Relaxed surfaces of Au2Rb2Pd (Cmce)

Miller indices refer to the conventional cell with roughly a = 5.6 Å, b = 11.7 Å, c = 8.8 Å. A slab's termination, or an adsorbate's site, needn't be the most stable one. Unless it was free, the lattice is the bulk crystal's, which may come from another functional.

A (010) slab (8 Au, 4 Pd and 8 Rb atoms), relaxed in r2SCAN+rVV10:
20
Lattice="5.4891 0 0 0 8.7113 0 0 0 25.4822" pbc="T T F"
Rb 2.745 4.937 7.914
Rb 0 8.129 7.914
Au 1.372 2.178 9.121
Au 4.117 2.178 9.121
Pd 2.745 0.007 9.913
Pd 0 4.348 9.913
Au 1.372 6.533 10.631
Au 4.117 6.533 10.631
Rb 0 0.787 11.845
Rb 2.745 3.568 11.845
Rb 0 5.143 13.637
Rb 2.745 7.924 13.637
Au 1.372 2.178 14.851
Au 4.117 2.178 14.851
Pd 2.745 4.363 15.569
Pd 0 8.704 15.569
Au 1.372 6.533 16.361
Au 4.117 6.533 16.361
Rb 2.745 0.582 17.568
Rb 0 3.774 17.568

A (010) slab with H added as an adsorbate (16 Au, 1 H, 8 Pd and 16 Rb atoms), relaxed in r2SCAN+rVV10 with the first 20 atoms held:
41
Lattice="5.4891 8.7113 0 -5.4891 8.7113 0 0 0 25.4822" pbc="T T F"
Rb -2.745 4.937 6.664
Rb 2.745 4.937 6.664
Rb 0 8.129 6.664
Rb 0 16.841 6.664
Au -1.372 2.178 7.871
Au 1.372 2.178 7.871
Au -1.372 10.889 7.871
Au 1.372 10.889 7.871
Pd 0 4.348 8.663
Pd -2.745 8.719 8.663
Pd 2.745 8.719 8.663
Pd 0 13.06 8.663
Au -4.117 6.533 9.381
Au -1.372 6.533 9.381
Au 1.372 6.533 9.381
Au 4.117 6.533 9.381
Rb 0 0.787 10.595
Rb 0 9.498 10.595
Rb -2.745 12.28 10.595
Rb 2.745 12.28 10.595
Rb -0.019 5.164 12.431
Rb -2.745 7.933 12.435
Rb 2.745 7.951 12.393
Rb 0.019 13.875 12.431
Au -1.371 2.2 13.598
Au 1.373 2.203 13.595
Au -1.373 10.915 13.595
Au 1.371 10.912 13.598
Pd 2.745 4.392 14.318
Pd -5.464 8.727 14.338
Pd -0.025 8.727 14.338
Pd 2.745 13.011 14.572
Au 1.389 6.573 15.119
Au 4.1 6.573 15.119
Au -1.327 6.585 15.218
Au 1.327 15.296 15.218
H -2.745 5.398 15.898
Rb 2.745 9.345 16.317
Rb -2.745 9.356 16.343
Rb 0.092 3.782 16.353
Rb -0.092 12.494 16.353

A (010) slab with H added as an adsorbate (16 Au, 1 H, 8 Pd and 16 Rb atoms), relaxed in r2SCAN+rVV10 with the first 20 atoms held:
41
Lattice="5.4891 8.7113 0 -5.4891 8.7113 0 0 0 25.4822" pbc="T T F"
Rb -2.745 4.937 6.664
Rb 2.745 4.937 6.664
Rb 0 8.129 6.664
Rb 0 16.841 6.664
Au -1.372 2.178 7.871
Au 1.372 2.178 7.871
Au -1.372 10.889 7.871
Au 1.372 10.889 7.871
Pd 0 4.348 8.663
Pd -2.745 8.719 8.663
Pd 2.745 8.719 8.663
Pd 0 13.06 8.663
Au -4.117 6.533 9.381
Au -1.372 6.533 9.381
Au 1.372 6.533 9.381
Au 4.117 6.533 9.381
Rb 0 0.787 10.595
Rb 0 9.498 10.595
Rb -2.745 12.28 10.595
Rb 2.745 12.28 10.595
Rb 0 5.131 12.394
Rb -2.771 7.939 12.401
Rb 2.771 7.939 12.401
Rb 0 13.794 12.364
Au -1.361 2.161 13.618
Au 1.361 2.161 13.618
Au -1.379 10.861 13.639
Au 1.379 10.861 13.639
Pd 0 8.667 14.279
Pd -2.724 13.076 14.292
Pd 2.724 13.076 14.292
Pd 0 0.211 14.962
Au -1.378 6.517 15.101
Au 1.378 6.517 15.101
Au -4.124 6.571 15.054
Au 4.124 6.571 15.054
Rb 0 3.73 16.344
Rb 0 12.565 16.285
Rb -2.626 9.265 16.441
Rb 2.626 9.265 16.441
H 0 0.786 16.532

A (010) slab (16 Au, 8 Pd and 16 Rb atoms), relaxed in r2SCAN+rVV10 with the first 20 atoms held:
40
Lattice="5.4891 8.7113 0 -5.4891 8.7113 0 0 0 25.4822" pbc="T T F"
Rb -2.745 4.937 6.664
Rb 2.745 4.937 6.664
Rb 0 8.129 6.664
Rb 0 16.841 6.664
Au -1.372 2.178 7.871
Au 1.372 2.178 7.871
Au -1.372 10.889 7.871
Au 1.372 10.889 7.871
Pd 0 4.348 8.663
Pd -2.745 8.719 8.663
Pd 2.745 8.719 8.663
Pd 0 13.06 8.663
Au -4.117 6.533 9.381
Au -1.372 6.533 9.381
Au 1.372 6.533 9.381
Au 4.117 6.533 9.381
Rb 0 0.787 10.595
Rb 0 9.498 10.595
Rb -2.745 12.28 10.595
Rb 2.745 12.28 10.595
Rb 0 5.14 12.396
Rb -2.747 7.925 12.398
Rb 2.747 7.925 12.398
Rb 0 13.851 12.398
Au -1.373 2.177 13.619
Au 1.373 2.177 13.619
Au -1.372 10.887 13.617
Au 1.372 10.887 13.617
Pd -2.746 4.364 14.321
Pd 2.746 4.364 14.321
Pd 0 8.699 14.318
Pd 0 17.416 14.331
Au -4.117 6.533 15.116
Au -1.372 6.531 15.113
Au 1.372 6.531 15.113
Au 4.117 6.533 15.116
Rb 0 3.782 16.337
Rb -2.74 9.279 16.339
Rb 2.74 9.279 16.339
Rb 0 12.497 16.337
